Relaxed structures: Fm-3m Pt(111) on P3221 SiO2(01-11)

5 cells of Pt(111) on 1 of SiO2(01-11), with [1-21] along [2-1-10]; the film is strained by +1.1% and −1.7% in the plane and +0.5% along its normal. The learned potential PET-MAD placed the film on the substrate, for up to three pairs of terminations. DFT then relaxed up to 6 Å on each side of the interface, with the rest of the substrate held and the rest of the film rigid, and the same atoms of each slab alone.

The interface (36 O, 30 Pt and 18 Si atoms), relaxed in r2SCAN+rVV10:
84
Lattice="4.874 0 0 2.437 6.8404 0 0 0 46.08" pbc="T T F"
O 3.545 5.478 6.971
O 1.808 3.472 7.77
Si 2.731 4.816 8.085
O 4.761 1.616 8.235
Si 1.31 2.265 8.655
O 2.303 0.99 8.784
Si 3.807 0.562 8.941
O 6.52 5.864 8.874
O 3.58 4.306 9.443
O 1.1 2.708 10.216
O 4.152 0.84 10.886
Si 3.594 4.703 10.974
O 4.586 5.973 11.258
Si 5.047 2.236 11.408
O 2.179 5.136 11.609
O 4.017 3.386 11.837
Si 6.034 6.329 11.829
O 1.107 1.922 12.664
O 5.981 6.646 13.404
Si 1.132 2.183 14.259
O 4.112 5.115 14.408
O 2.092 3.445 14.58
Si 5.047 6.402 14.695
O 4.529 2.519 14.81
O 1.675 0.849 14.982
Si 3.569 3.78 15.13
O 5.981 6.158 15.985
O 3.544 4.042 16.726
Si 6.006 6.419 17.581
O 1.675 2.51 17.729
O 4.529 0.84 17.901
Si 2.61 3.797 18.016
O 4.529 6.755 18.131
O 6.549 5.085 18.303
Si 1.132 1.176 18.452
O 3.544 3.553 19.307
O 1.107 1.437 20.047
Si 3.578 3.824 20.91
O 6.564 6.749 21.115
O 4.54 5.085 21.222
Si 5.065 1.203 21.359
O 2.097 4.154 21.447
O 4.129 2.492 21.624
Si 6.009 5.403 21.817
O 1.18 0.996 22.608
O 5.972 5.597 23.414
Si 1.169 1.257 24.207
O 2.118 2.52 24.557
O 4.143 4.153 24.634
O 4.531 1.553 24.683
Si 5.09 5.455 24.765
O 4.138 6.755 24.917
Si 3.578 2.757 25.249
O 6.096 5.384 26.046
Pt 3.472 2.682 27.525
Pt 5.882 3.994 27.679
Pt 5.916 6.799 27.729
Pt 1.064 1.27 27.761
Pt 3.508 5.396 27.867
Pt 5.249 2.715 29.934
Pt 2.863 1.283 29.951
Pt 2.79 4.009 30.033
Pt 5.245 5.416 30.077
Pt 2.826 6.779 30.081
Pt 2.031 2.655 32.247
Pt 4.471 1.32 32.254
Pt 4.467 4.028 32.28
Pt 2.031 5.409 32.307
Pt 4.476 6.786 32.315
Pt 1.24 1.304 34.53
Pt 3.677 2.672 34.53
Pt 6.114 4.04 34.53
Pt 3.677 5.409 34.53
Pt 6.114 6.777 34.53
Pt 2.859 1.304 36.789
Pt 5.296 2.671 36.789
Pt 2.859 4.04 36.789
Pt 5.296 5.408 36.789
Pt 2.859 6.776 36.789
Pt 4.48 1.306 39.087
Pt 2.043 2.674 39.087
Pt 4.48 4.042 39.087
Pt 2.043 5.41 39.087
Pt 4.48 6.778 39.087

The slab of P3221 SiO2(01-11) alone (36 O and 18 Si atoms), relaxed in r2SCAN+rVV10:
54
Lattice="4.874 0 0 2.437 6.8404 0 0 0 32" pbc="T T F"
O 3.545 5.478 6.652
O 1.808 3.472 7.451
Si 2.731 4.816 7.766
O 4.761 1.616 7.916
Si 1.31 2.265 8.336
O 2.303 0.99 8.465
Si 3.807 0.562 8.621
O 6.52 5.864 8.555
O 3.58 4.306 9.124
O 1.1 2.708 9.897
O 4.152 0.84 10.567
Si 3.594 4.703 10.655
O 4.586 5.973 10.939
Si 5.047 2.236 11.089
O 2.179 5.136 11.29
O 4.017 3.386 11.518
Si 6.034 6.329 11.509
O 1.107 1.922 12.345
O 5.981 6.646 13.085
Si 1.132 2.183 13.94
O 4.112 5.115 14.088
O 2.092 3.445 14.261
Si 5.047 6.402 14.376
O 4.529 2.519 14.491
O 1.675 0.849 14.663
Si 3.569 3.78 14.811
O 5.981 6.158 15.666
O 3.544 4.042 16.407
Si 6.006 6.419 17.262
O 1.675 2.51 17.41
O 4.529 0.84 17.582
Si 2.61 3.797 17.697
O 4.529 6.755 17.812
O 6.549 5.085 17.985
Si 1.132 1.176 18.133
O 3.544 3.553 18.988
O 1.107 1.437 19.728
Si 3.571 3.899 20.571
O 4.529 5.193 20.834
O 2.046 4.212 21.02
Si 5.134 1.3 21.088
O 6.642 6.818 21.091
O 4.164 2.571 21.277
Si 5.978 5.419 21.531
O 1.329 1.265 22.324
O 3.453 4.214 23.226
O 5.755 5.444 23.163
Si 1.157 1.33 23.934
Si 4.428 5.249 24.078
O 4.501 1.751 24.227
Si 3.575 3.058 24.405
O 3.866 6.687 24.529
O 2.111 2.43 24.658
O 4.396 4.169 25.348

The strained slab of Fm-3m Pt(111) alone (30 Pt atoms), relaxed in r2SCAN+rVV10:
30
Lattice="4.874 0 0 2.437 6.8404 0 0 0 25.6" pbc="T T F"
Pt 1.155 1.306 7.172
Pt 3.592 2.674 7.172
Pt 6.029 4.042 7.172
Pt 3.592 5.41 7.172
Pt 6.029 6.779 7.172
Pt 2.759 1.299 9.453
Pt 5.196 2.667 9.453
Pt 2.76 4.035 9.453
Pt 5.197 5.403 9.453
Pt 2.759 6.771 9.453
Pt 4.396 1.285 11.694
Pt 1.959 2.654 11.694
Pt 4.396 4.022 11.694
Pt 1.96 5.39 11.694
Pt 4.396 6.758 11.694
Pt 1.163 1.289 13.929
Pt 3.6 2.658 13.929
Pt 6.037 4.026 13.929
Pt 3.6 5.394 13.929
Pt 6.037 6.762 13.929
Pt 2.782 1.289 16.188
Pt 5.219 2.657 16.188
Pt 2.782 4.025 16.188
Pt 5.219 5.393 16.188
Pt 2.782 6.761 16.188
Pt 4.402 1.291 18.487
Pt 1.965 2.659 18.487
Pt 4.402 4.027 18.487
Pt 1.965 5.395 18.487
Pt 4.402 6.763 18.487
